Relaxed structures from a DFT study of one NH3 molecule in organosilicate glass (SiCOH) with CH2 as a quarter of its bridges (modelled as Si32C16O48H32)

They can include metastable forms, forms that only their symmetry keeps from distorting, and reference structures, such as a clean host or a free molecule. Many lattices were held, and may come from another functional. Learned potentials proposed many of the starting structures, and made any amorphous part.

A cell of the film with one added NH3 (16 C, 35 H, 1 N, 48 O and 32 Si atoms), relaxed in r2SCAN+rVV10:
132
Lattice="12.0024 0.1335 0.069 0.1336 11.9619 -0.0575 0.0689 -0.0571 11.9627" pbc="T T T"
H 1.141 5.511 0.102
Si 3.199 9.63 0.081
H 7.174 0.153 0.155
H 4.371 7.584 0.393
C 4.736 8.626 0.352
O 10.414 9.996 0.447
O 5.254 2.774 0.626
C 8.247 11.786 0.557
H 8.759 0.711 0.696
H 3.134 0.718 1.204
O 6.347 5.023 1.468
Si 10.421 6.49 1.53
O 7.121 7.542 1.467
O 2.345 9.81 1.46
H 9.093 4.464 1.724
Si 5.941 8.658 1.756
Si 5.701 3.604 1.921
O 11.883 5.978 2.038
Si 10.454 9.575 2.002
N 2.85 1.067 2.119
H 2.917 2.083 2.073
O 10.243 7.983 2.138
O 6.645 10.084 2.074
H 1.864 0.83 2.22
C 9.076 5.447 2.21
Si 7.355 6.09 2.184
Si 7.904 11.112 2.236
O 11.889 10.018 2.584
O 6.802 2.746 2.717
Si 1.412 9.379 2.722
O 2.306 5.349 2.804
O 9.233 10.318 2.774
O 4.424 3.848 2.867
O 1.394 7.781 2.964
Si 0.968 6.222 3.12
O 5.157 8.163 3.108
H 9.291 5.284 3.276
O 7.435 0.279 3.4
O 6.868 6.266 3.745
H 4.174 11.81 3.71
Si 3.473 4.771 3.785
Si 7.168 1.784 3.969
O 1.94 10.123 4.042
H 9.176 3.119 4.06
Si 5.536 7.053 4.237
H 5.283 10.519 4.179
O 4.319 6.011 4.416
H 11.435 5.15 4.567
C 4.53 11.212 4.57
H 2.237 2.926 4.728
C 8.623 2.534 4.807
C 0.251 5.702 4.764
O 5.892 1.659 4.973
H 9.299 1.715 5.094
C 2.685 3.84 5.146
Si 3.06 10.293 5.187
H 11.791 6.69 5.346
O 5.842 7.771 5.657
O 3.441 8.806 5.737
Si 5.162 0.457 5.779
H 3.427 3.511 5.885
Si 1.351 4.819 5.984
H 9.645 5.63 6.019
H 7.911 5.89 6.17
Si 8.495 3.474 6.442
O 2.384 11.11 6.43
C 8.753 5.315 6.577
O 3.998 1.119 6.726
Si 4.688 8.326 6.657
O 6.388 11.748 6.751
O 1.997 5.973 6.918
H 11.059 0.276 7.01
O 0.503 3.807 6.957
H 6.106 3.609 7.144
O 9.79 2.874 7.255
H 9.502 11.862 7.288
Si 2.707 0.399 7.405
O 1.467 1.413 7.436
H 6.768 1.986 7.374
C 6.996 3.054 7.467
O 4.226 7.144 7.637
O 5.176 9.567 7.555
C 10.322 0.188 7.819
O 7.736 9.913 8.043
Si 6.311 10.652 7.954
Si 0.865 2.741 8.126
Si 2.736 6.743 8.112
H 11.335 6.253 8.241
Si 8.952 5.857 8.375
O 8.394 7.39 8.43
H 1.195 10.561 8.434
Si 10.095 1.903 8.52
O 1.878 8.055 8.493
O 10.197 9.354 8.54
O 3.21 11.843 8.837
H 10.939 4.693 8.9
Si 8.675 8.9 8.903
C 10.71 5.761 9.005
Si 10.846 10.809 8.969
O 11.56 2.456 9.06
O 1.993 3.352 9.102
Si 7.401 3.4 9.235
O 7.998 4.925 9.334
C 0.603 10.372 9.336
O 2.918 5.815 9.406
C 5.923 11.393 9.603
H 6.425 0.323 9.757
C 8.745 2.21 9.795
Si 1.195 8.698 9.831
H 8.316 1.243 10.081
O 6.04 3.292 10.144
H 0.91 11.126 10.071
Si 4.219 11.909 10.108
Si 2.342 4.52 10.181
O 10.017 11.336 10.29
O 12.072 7.804 10.449
H 6.302 10.69 10.354
Si 11.496 6.286 10.613
O 4.14 1.481 10.656
H 9.214 2.601 10.71
C 8.38 9.069 10.726
H 7.307 9.042 10.934
O 2.34 8.774 10.988
Si 4.787 2.894 11.075
O 3.595 3.987 11.075
C 0.849 4.985 11.139
H 8.786 8.165 11.202
H 5.36 8.606 11.366
O 3.641 11.019 11.357
H 0.351 4.059 11.467
Si 9.27 10.52 11.475
O 10.432 6.373 11.872

A cell of the film with one added NH3 (16 C, 35 H, 1 N, 48 O and 32 Si atoms), relaxed in r2SCAN+rVV10:
132
Lattice="12.0024 0.1335 0.069 0.1336 11.9619 -0.0575 0.0689 -0.0571 11.9627" pbc="T T T"
H 1.05 5.561 0.138
Si 3.111 9.7 0.136
H 7.103 0.228 0.189
H 4.272 7.642 0.442
C 4.643 8.682 0.394
O 10.326 10.046 0.482
C 8.17 11.847 0.594
H 8.692 0.764 0.736
O 5.171 2.834 0.668
O 6.249 5.085 1.525
O 7.038 7.599 1.494
O 2.282 9.889 1.531
Si 10.344 6.553 1.565
H 9.007 4.528 1.718
Si 5.857 8.713 1.788
Si 5.603 3.663 1.97
Si 10.37 9.635 2.039
O 11.803 6.028 2.075
O 6.559 10.143 2.102
H 1.122 2.442 2.249
C 8.995 5.5 2.227
Si 7.274 6.15 2.218
O 10.17 8.042 2.184
H 11.928 3.676 2.284
Si 7.819 11.169 2.269
O 11.802 10.094 2.617
H 11.633 2.153 2.827
N 0.311 2.778 2.768
O 6.712 2.804 2.76
O 2.238 5.44 2.849
Si 1.321 9.448 2.767
O 9.146 10.375 2.809
O 4.327 3.885 2.92
O 1.288 7.851 2.999
O 5.085 8.224 3.147
Si 0.885 6.285 3.167
H 9.211 5.314 3.288
O 7.345 0.335 3.434
H 4.094 11.863 3.738
Si 3.388 4.83 3.833
O 6.812 6.34 3.784
Si 7.085 1.841 4.008
H 9.097 3.174 4.105
O 1.837 10.184 4.099
H 5.182 10.579 4.216
Si 5.47 7.113 4.274
O 4.264 6.062 4.449
H 11.36 5.203 4.6
C 4.431 11.275 4.605
C 8.54 2.586 4.847
H 2.124 3.027 4.788
C 0.158 5.772 4.804
O 5.806 1.71 5.01
H 9.217 1.768 5.136
C 2.603 3.924 5.207
Si 2.962 10.347 5.237
H 11.69 6.759 5.38
O 5.77 7.837 5.694
Si 5.074 0.516 5.823
O 3.367 8.865 5.774
H 3.345 3.598 5.947
Si 1.256 4.891 6.027
H 9.551 5.684 6.052
H 7.817 5.943 6.208
Si 8.409 3.528 6.483
O 2.303 11.165 6.484
C 8.661 5.369 6.613
Si 4.609 8.373 6.695
O 3.911 1.177 6.768
O 6.289 11.784 6.783
H 10.975 0.34 7.049
O 0.412 3.87 6.997
O 1.865 6.055 6.981
H 6.017 3.65 7.183
O 9.705 2.934 7.296
H 9.418 11.925 7.329
H 6.691 2.033 7.421
Si 2.62 0.461 7.454
O 1.38 1.473 7.477
C 6.911 3.102 7.508
O 4.143 7.172 7.65
O 5.088 9.605 7.61
C 10.239 0.25 7.859
Si 6.218 10.699 7.999
O 7.649 9.97 8.081
Si 0.779 2.805 8.161
Si 2.652 6.806 8.155
H 11.251 6.284 8.273
Si 8.863 5.913 8.41
O 8.312 7.448 8.464
H 1.11 10.625 8.475
Si 10.013 1.965 8.562
O 1.845 8.147 8.551
O 10.112 9.416 8.574
H 10.839 4.736 8.949
Si 8.591 8.958 8.938
O 3.123 11.905 8.883
C 10.619 5.808 9.042
Si 10.763 10.869 9.006
O 11.478 2.517 9.101
O 1.912 3.414 9.134
Si 7.315 3.458 9.276
O 7.906 4.984 9.37
C 0.518 10.436 9.376
O 2.836 5.88 9.45
C 5.836 11.451 9.643
H 6.34 0.381 9.79
C 8.661 2.27 9.836
Si 1.118 8.767 9.877
H 8.233 1.303 10.121
H 0.822 11.193 10.109
Si 4 0.008 10.214
O 5.957 3.354 10.188
Si 2.261 4.58 10.216
O 9.934 11.394 10.329
H 6.216 10.75 10.396
O 11.992 7.856 10.454
Si 11.414 6.343 10.64
O 4.058 1.545 10.69
H 9.129 2.66 10.752
C 8.294 9.126 10.761
H 7.221 9.097 10.968
Si 4.703 2.954 11.119
O 3.51 4.047 11.114
O 2.223 8.843 11.07
C 0.762 5.04 11.171
H 8.701 8.223 11.238
H 5.259 8.657 11.403
O 3.558 11.074 11.396
H 0.26 4.111 11.486
Si 9.185 10.576 11.511
O 10.359 6.447 11.907

A cell of the film with one added NH3 (16 C, 35 H, 1 N, 48 O and 32 Si atoms), relaxed in r2SCAN+rVV10:
132
Lattice="12.0024 0.1335 0.069 0.1336 11.9619 -0.0575 0.0689 -0.0571 11.9627" pbc="T T T"
H 1.053 5.56 0.141
Si 3.112 9.7 0.134
H 7.095 0.214 0.189
H 4.274 7.644 0.439
C 4.645 8.685 0.394
O 10.326 10.045 0.484
C 8.165 11.843 0.594
H 8.68 0.766 0.733
O 5.171 2.832 0.666
O 6.255 5.082 1.517
O 7.039 7.599 1.494
O 2.282 9.893 1.528
Si 10.345 6.554 1.569
H 9.008 4.53 1.713
Si 5.858 8.713 1.79
Si 5.606 3.663 1.966
Si 10.371 9.636 2.042
O 11.805 6.031 2.078
O 6.559 10.142 2.107
H 1.078 2.409 2.224
C 8.996 5.5 2.227
Si 7.275 6.149 2.216
O 10.171 8.043 2.189
H 11.925 3.691 2.309
Si 7.82 11.169 2.272
O 11.803 10.095 2.618
N 0.299 2.774 2.772
O 6.713 2.802 2.756
O 2.241 5.445 2.848
Si 1.323 9.451 2.765
O 9.148 10.377 2.812
H 11.592 2.177 2.857
O 4.332 3.89 2.916
O 1.292 7.854 2.998
O 5.084 8.222 3.147
Si 0.889 6.289 3.167
H 9.209 5.309 3.288
O 7.346 0.334 3.437
H 4.106 11.856 3.737
Si 3.39 4.83 3.83
O 6.81 6.337 3.782
Si 7.086 1.842 4.007
H 9.095 3.179 4.103
O 1.842 10.189 4.095
H 5.192 10.573 4.226
Si 5.469 7.11 4.275
O 4.264 6.059 4.454
H 11.353 5.225 4.609
C 4.439 11.271 4.608
C 8.541 2.59 4.845
H 2.111 3.031 4.768
C 0.163 5.782 4.807
O 5.807 1.712 5.01
H 9.22 1.773 5.134
C 2.598 3.918 5.197
Si 2.966 10.347 5.236
H 11.711 6.775 5.387
O 5.771 7.836 5.693
Si 5.078 0.517 5.824
O 3.365 8.863 5.773
H 3.337 3.579 5.934
Si 1.259 4.889 6.023
H 9.553 5.687 6.057
H 7.818 5.944 6.213
Si 8.41 3.53 6.483
O 2.305 11.166 6.481
C 8.663 5.37 6.617
Si 4.609 8.373 6.694
O 3.915 1.176 6.768
O 6.296 11.788 6.785
H 10.973 0.336 7.047
O 0.413 3.87 6.993
O 1.878 6.049 6.978
H 6.019 3.66 7.182
O 9.704 2.932 7.294
H 9.416 11.922 7.329
H 6.685 2.039 7.418
Si 2.622 0.461 7.452
O 1.382 1.473 7.475
C 6.91 3.107 7.507
O 5.087 9.611 7.604
O 4.146 7.177 7.655
C 10.237 0.247 7.858
Si 6.22 10.7 7.997
O 7.648 9.966 8.081
Si 0.779 2.805 8.159
Si 2.655 6.804 8.155
H 11.252 6.278 8.277
Si 8.864 5.911 8.415
O 8.312 7.445 8.469
O 1.841 8.141 8.549
H 1.109 10.621 8.47
Si 10.012 1.962 8.559
O 10.111 9.414 8.576
Si 8.591 8.956 8.94
O 3.125 11.904 8.881
H 10.838 4.733 8.957
C 10.619 5.805 9.047
Si 10.762 10.868 9.007
O 11.478 2.516 9.097
O 1.91 3.414 9.134
Si 7.314 3.457 9.276
O 7.906 4.984 9.377
C 0.519 10.434 9.373
O 2.836 5.878 9.45
C 5.837 11.452 9.641
H 6.34 0.383 9.787
C 8.661 2.267 9.834
Si 1.119 8.764 9.876
H 8.232 1.3 10.116
H 0.825 11.192 10.104
Si 4 0.007 10.211
O 5.955 3.351 10.185
Si 2.26 4.578 10.217
O 9.935 11.394 10.33
H 6.219 10.753 10.395
O 11.993 7.856 10.458
Si 11.415 6.343 10.645
O 4.056 1.544 10.688
H 9.129 2.655 10.751
C 8.293 9.126 10.763
H 7.22 9.101 10.97
Si 4.702 2.952 11.118
O 3.509 4.045 11.115
O 2.226 8.842 11.067
C 0.763 5.04 11.174
H 8.698 8.223 11.241
H 5.263 8.662 11.404
O 3.56 11.074 11.394
H 0.261 4.111 11.491
Si 9.185 10.575 11.512
O 10.36 6.449 11.911
